Relaxed structures from a DFT study of the ligand transfer F* + BCl3 → Cl* + BFCl2, which hands Cl to a top Ga atom (originally bonded to 3 F and 2 O) on fluorinated β-Ga2O3(010), with 11.6 F per nm²

They can include metastable forms and reference structures, such as a clean host or a free molecule. Learned potentials proposed many of the starting structures, and made any amorphous part.

A slab (BCl3F32Ga48O56), relaxed in r2SCAN+rVV10 with the first 48 atoms held:
140
Lattice="11.595 0 0 -2.9132 11.8541 0 0 0 27.5" pbc="T T F"
F 0.421 1.846 6.002
F 6.207 1.847 6.006
F 2.45 10.017 6.001
F 8.243 10.016 6
F 1.438 5.93 6.186
F 7.235 5.929 6.186
F 4.337 5.929 6.371
F 10.134 5.93 6.371
Ga 0.072 5.023 7.224
Ga 5.868 5.022 7.224
Ga 2.802 6.839 7.224
Ga 8.6 6.838 7.224
F 1.545 0.019 7.572
F 7.342 0.02 7.572
Ga 1.18 1.976 7.566
Ga 6.975 1.976 7.567
O 1.456 3.825 7.609
F 4.438 3.794 7.647
O 7.253 3.825 7.608
F 10.237 3.793 7.646
O 1.418 8.035 7.608
O 7.216 8.034 7.609
F -1.565 8.067 7.646
F 4.232 8.066 7.645
Ga 1.692 9.885 7.566
Ga 7.489 9.884 7.566
F 1.327 11.842 7.574
F 7.126 11.844 7.573
O 0.003 5.939 8.832
O 2.871 5.923 8.832
O 5.801 5.938 8.832
O 8.669 5.922 8.832
O 2.711 2.022 8.922
O 8.508 2.022 8.923
Ga 2.882 4.02 8.894
Ga 8.68 4.019 8.893
Ga -0.009 7.841 8.893
Ga 5.79 7.84 8.894
O 0.161 9.838 8.921
O 5.959 9.839 8.92
Ga 4.268 1.071 9.055
Ga 10.066 1.071 9.054
O 0.104 1.823 9.086
O 5.9 1.823 9.087
O 2.77 10.037 9.085
O 8.567 10.038 9.085
Ga -1.396 10.79 9.053
Ga 4.402 10.79 9.053
Ga -0.034 4.845 10.316
Ga 5.766 4.849 10.32
Ga 2.907 7.014 10.32
Ga 8.712 7.011 10.322
O 4.16 3.97 10.374
O 9.955 3.969 10.373
O -1.283 7.899 10.374
O 4.515 7.889 10.375
O 1.541 3.849 10.468
O 7.334 3.844 10.47
O 1.339 8.022 10.471
O 7.134 8.007 10.467
O 4.268 0.075 10.611
O 10.064 0.058 10.586
Ga 1.347 1.858 10.558
Ga 7.13 1.853 10.566
Ga 1.533 10.017 10.568
Ga 7.33 10.001 10.559
O -1.389 11.801 10.583
O 4.409 11.797 10.587
O 0.062 5.884 11.845
Ga 2.993 4.076 11.887
Ga 8.775 4.072 11.887
O 5.858 5.857 11.868
O 2.807 5.992 11.863
O 8.604 5.986 11.86
Ga -0.104 7.799 11.891
Ga 5.697 7.774 11.886
O 2.795 2.085 11.99
O 8.589 2.081 11.98
O 0.089 9.785 11.991
O 5.886 9.77 11.98
Ga 10.162 1.08 12.127
O 0.173 1.96 12.073
O 5.967 1.958 12.09
O 2.695 9.922 12.092
O 8.507 9.89 12.072
Ga -1.488 10.776 12.12
Ga 4.315 10.774 12.128
Ga 4.364 1.068 12.19
O 4.186 4.145 13.408
O 10.016 4.111 13.359
Ga 5.845 4.838 13.4
Ga 0.034 4.885 13.375
Ga 2.825 7.019 13.385
Ga 8.616 6.989 13.398
O -1.339 7.725 13.371
O 4.462 7.747 13.361
Ga 1.452 1.901 13.548
O 1.584 3.925 13.495
O 7.414 3.906 13.532
O 1.265 7.95 13.529
O 7.068 7.951 13.52
O 1.462 0.006 13.61
Ga 7.257 1.897 13.562
Ga 7.23 9.944 13.552
Ga 1.438 9.978 13.594
O 7.226 11.844 13.615
O 4.378 11.851 13.618
O 4.339 0.028 13.725
F -0.087 2.139 14.802
O 2.895 2.144 14.817
F 5.75 2.123 14.805
O 8.692 2.104 14.839
O 0 9.737 14.843
F 3.006 9.68 14.782
F 8.784 9.702 14.804
Ga 8.948 3.95 14.882
Ga 2.991 3.995 14.86
F 0.13 5.931 14.877
F 2.848 5.941 14.899
F 8.606 5.912 14.884
F 5.95 5.96 14.852
Ga -0.257 7.895 14.883
Ga 5.542 7.897 14.876
O 5.82 9.738 14.858
Ga 10.072 0.905 15.225
Ga -1.394 10.933 15.211
Ga 4.439 10.934 15.23
Ga 4.275 0.977 15.373
F 2.988 11.777 16.105
F 8.661 11.848 16.072
F 4.575 4.204 16.212
F -0.118 11.839 16.257
F 5.823 11.849 16.265
F 9.717 4.087 16.445
F 4.784 7.704 16.439
F -0.98 7.732 16.463
Cl 2.127 4.03 17.092
B 4.015 3.798 17.456
Cl 4.431 1.951 17.616
Cl 4.561 4.704 18.859

A slab (BCl3F32Ga48O56), relaxed in r2SCAN+rVV10 with the first 48 atoms held:
140
Lattice="11.595 0 0 -2.9132 11.8541 0 0 0 27.5" pbc="T T F"
F 0.421 1.846 6.002
F 6.207 1.847 6.006
F 2.45 10.017 6.001
F 8.243 10.016 6
F 1.438 5.93 6.186
F 7.235 5.929 6.186
F 4.337 5.929 6.371
F 10.134 5.93 6.371
Ga 0.072 5.023 7.224
Ga 5.868 5.022 7.224
Ga 2.802 6.839 7.224
Ga 8.6 6.838 7.224
F 1.545 0.019 7.572
F 7.342 0.02 7.572
Ga 1.18 1.976 7.566
Ga 6.975 1.976 7.567
O 1.456 3.825 7.609
F 4.438 3.794 7.647
O 7.253 3.825 7.608
F 10.237 3.793 7.646
O 1.418 8.035 7.608
O 7.216 8.034 7.609
F -1.565 8.067 7.646
F 4.232 8.066 7.645
Ga 1.692 9.885 7.566
Ga 7.489 9.884 7.566
F 1.327 11.842 7.574
F 7.126 11.844 7.573
O 0.003 5.939 8.832
O 2.871 5.923 8.832
O 5.801 5.938 8.832
O 8.669 5.922 8.832
O 2.711 2.022 8.922
O 8.508 2.022 8.923
Ga 2.882 4.02 8.894
Ga 8.68 4.019 8.893
Ga -0.009 7.841 8.893
Ga 5.79 7.84 8.894
O 0.161 9.838 8.921
O 5.959 9.839 8.92
Ga 4.268 1.071 9.055
Ga 10.066 1.071 9.054
O 0.104 1.823 9.086
O 5.9 1.823 9.087
O 2.77 10.037 9.085
O 8.567 10.038 9.085
Ga -1.396 10.79 9.053
Ga 4.402 10.79 9.053
Ga 5.77 4.843 10.311
Ga -0.037 4.852 10.322
Ga 2.907 7.017 10.321
Ga 8.71 7.009 10.325
O 4.163 3.965 10.36
O 9.956 3.971 10.374
O -1.281 7.894 10.377
O 4.512 7.896 10.374
O 1.539 3.846 10.463
O 7.336 3.842 10.469
O 1.34 8.023 10.476
O 7.135 8.01 10.466
O 4.262 0.077 10.613
O 10.068 0.056 10.586
Ga 1.342 1.851 10.561
Ga 7.136 1.851 10.563
Ga 1.531 10.019 10.571
Ga 7.333 10 10.56
O -1.389 11.799 10.586
O 4.414 11.795 10.585
O 5.863 5.87 11.847
Ga 2.982 4.075 11.85
Ga 8.786 4.068 11.897
O 0.067 5.88 11.858
O 2.812 5.99 11.865
O 8.605 5.985 11.863
Ga -0.105 7.797 11.897
Ga 5.692 7.78 11.885
O 2.795 2.084 12.009
O 8.594 2.077 11.975
O 0.088 9.785 12
O 5.885 9.768 11.985
Ga 10.162 1.076 12.129
O 5.975 1.943 12.083
O 0.171 1.961 12.074
O 2.687 9.942 12.099
O 8.509 9.892 12.076
Ga -1.486 10.781 12.129
Ga 4.316 10.778 12.129
Ga 4.369 1.066 12.196
O 4.239 4.11 13.325
O 10.005 4.119 13.379
Ga 5.882 4.85 13.369
Ga 0.027 4.879 13.396
Ga 2.814 7.006 13.397
Ga 8.618 6.981 13.406
O -1.341 7.724 13.375
O 4.451 7.733 13.364
O 1.597 3.93 13.482
O 7.426 3.901 13.509
O 7.065 7.943 13.523
O 1.268 7.95 13.54
O 1.47 0.017 13.619
Ga 1.439 1.911 13.559
Ga 7.258 1.896 13.56
Ga 7.235 9.942 13.556
Ga 1.44 9.992 13.608
O 7.231 11.842 13.618
O 4.384 11.85 13.618
O 4.318 0.052 13.751
F -0.09 2.143 14.793
F 5.708 2.144 14.761
O 8.686 2.1 14.836
Ga 3.096 3.975 14.753
F 5.902 5.945 14.836
O -0.001 9.742 14.848
F 3.008 9.682 14.774
F 8.788 9.707 14.803
O 2.833 2.185 14.919
Ga 8.917 3.949 14.916
F 0.141 5.944 14.882
F 2.816 5.862 14.903
F 8.576 5.909 14.896
Ga -0.263 7.899 14.889
Ga 5.54 7.892 14.875
O 5.825 9.73 14.859
Ga 10.074 0.913 15.227
Ga -1.391 10.94 15.221
Ga 4.457 10.934 15.231
Ga 4.276 0.995 15.41
F 11.588 0.003 16.071
F 3.032 11.777 16.094
F 4.308 4.28 16.247
F -0.11 11.841 16.269
F 5.853 11.842 16.266
F 9.881 4.076 16.372
F 4.755 7.692 16.422
F -1.012 7.744 16.456
Cl 6.832 3.925 17.124
B 5.046 3.801 17.429
Cl 4.493 1.934 17.574
Cl 4.469 4.644 18.878
